Relaxed structures: P63/mmc Hf3Al3C5(0001) on I-42d AgGaSe2(101)

11 cells of Hf3Al3C5(0001) on 3 of AgGaSe2(101), with [1-100] along [010]; the film is strained by +4.3% and +2.8% in the plane and −1.8% along its normal. The learned potential PET-MAD placed the film on the substrate, for up to three pairs of terminations. DFT then relaxed up to 6 Å on each side of the interface, with the rest of the substrate held and the rest of the film rigid, and the same atoms of each slab alone.

The strained slab of P63/mmc Hf3Al3C5(0001) alone (33 Al, 55 C and 33 Hf atoms), relaxed in r2SCAN+rVV10:
121
Lattice="5.9815 0 0 -2.9908 18.7225 0 0 0 25.6" pbc="T T F"
Al 1.162 0.997 6.987
Al 4.153 2.698 6.987
Al 1.163 4.401 6.987
Al 4.154 6.103 6.987
Al 1.163 7.805 6.987
Al 4.153 9.507 6.987
Al 1.162 11.209 6.987
Al -1.828 12.911 6.987
Al 1.163 14.613 6.987
Al -1.828 16.315 6.987
Al 1.162 18.018 6.987
C 3.139 0.997 7.158
C 0.149 2.699 7.158
C 3.14 4.401 7.158
C 0.15 6.103 7.158
C 3.14 7.805 7.158
C 0.149 9.507 7.158
C 3.14 11.209 7.158
C 0.149 12.912 7.158
C 3.14 14.613 7.158
C 0.149 16.316 7.158
C -2.842 18.017 7.158
Al 3.148 0.997 9.118
Al 0.157 2.699 9.118
Al 3.148 4.401 9.118
Al 0.157 6.103 9.118
Al 3.148 7.805 9.118
Al 0.157 9.507 9.118
Al 3.148 11.209 9.118
Al 0.157 12.911 9.118
Al 3.148 14.613 9.118
Al 0.157 16.315 9.118
Al -2.834 18.017 9.118
C 1.148 0.997 10.004
C 4.138 2.699 10.004
C 1.147 4.401 10.004
C 4.138 6.103 10.004
C 1.148 7.805 10.004
C 4.138 9.507 10.004
C 1.147 11.209 10.004
C -1.843 12.911 10.004
C 1.148 14.613 10.004
C -1.843 16.315 10.004
C 1.147 18.017 10.004
Hf 5.128 0.996 11.377
Hf 2.138 2.698 11.377
Hf 5.128 4.4 11.377
Hf 2.138 6.102 11.377
Hf -0.853 7.804 11.377
Hf 2.138 9.506 11.377
Hf -0.853 11.208 11.377
Hf 2.138 12.91 11.377
Hf -0.853 14.612 11.377
Hf 2.138 16.314 11.377
Hf -0.853 18.016 11.377
C 3.137 0.996 12.64
C 0.146 2.698 12.64
C 3.137 4.4 12.64
C 0.146 6.103 12.64
C 3.137 7.804 12.64
C 0.146 9.507 12.64
C 3.137 11.209 12.64
C 0.146 12.911 12.64
C 3.137 14.613 12.64
C 0.146 16.315 12.64
C -2.845 18.017 12.64
Hf 1.143 0.994 13.976
Hf 4.134 2.697 13.976
Hf 1.143 4.399 13.976
Hf 4.134 6.101 13.976
Hf 1.143 7.803 13.976
Hf 4.134 9.505 13.976
Hf 1.143 11.207 13.976
Hf -1.848 12.909 13.976
Hf 1.143 14.611 13.976
Hf -1.848 16.313 13.976
Hf 1.143 18.015 13.976
C 5.129 0.995 15.326
C 2.138 2.697 15.326
C 5.129 4.399 15.326
C 2.138 6.101 15.326
C -0.853 7.803 15.326
C 2.138 9.505 15.326
C -0.853 11.207 15.326
C 2.138 12.909 15.326
C -0.853 14.611 15.326
C 2.138 16.313 15.326
C -0.853 18.015 15.326
Hf 3.14 0.995 16.469
Hf 0.149 2.697 16.469
Hf 3.14 4.399 16.469
Hf 0.149 6.101 16.469
Hf 3.139 7.803 16.469
Hf 0.149 9.505 16.469
Hf 3.139 11.207 16.469
Hf 0.149 12.909 16.469
Hf 3.14 14.611 16.469
Hf 0.149 16.313 16.469
Hf -2.842 18.015 16.469
C 1.122 0.997 18.218
C 4.113 2.699 18.218
C 1.122 4.401 18.218
C 4.113 6.103 18.218
C 1.122 7.805 18.218
C 4.113 9.507 18.218
C 1.122 11.21 18.218
C -1.868 12.911 18.218
C 1.122 14.613 18.218
C -1.868 16.316 18.218
C 1.122 18.018 18.218
Al 5.116 0.998 18.608
Al 2.126 2.699 18.608
Al 5.116 4.402 18.608
Al 2.126 6.104 18.608
Al -0.865 7.806 18.608
Al 2.126 9.508 18.608
Al -0.865 11.21 18.608
Al 2.126 12.912 18.608
Al -0.865 14.614 18.608
Al 2.126 16.316 18.608
Al -0.865 18.018 18.608
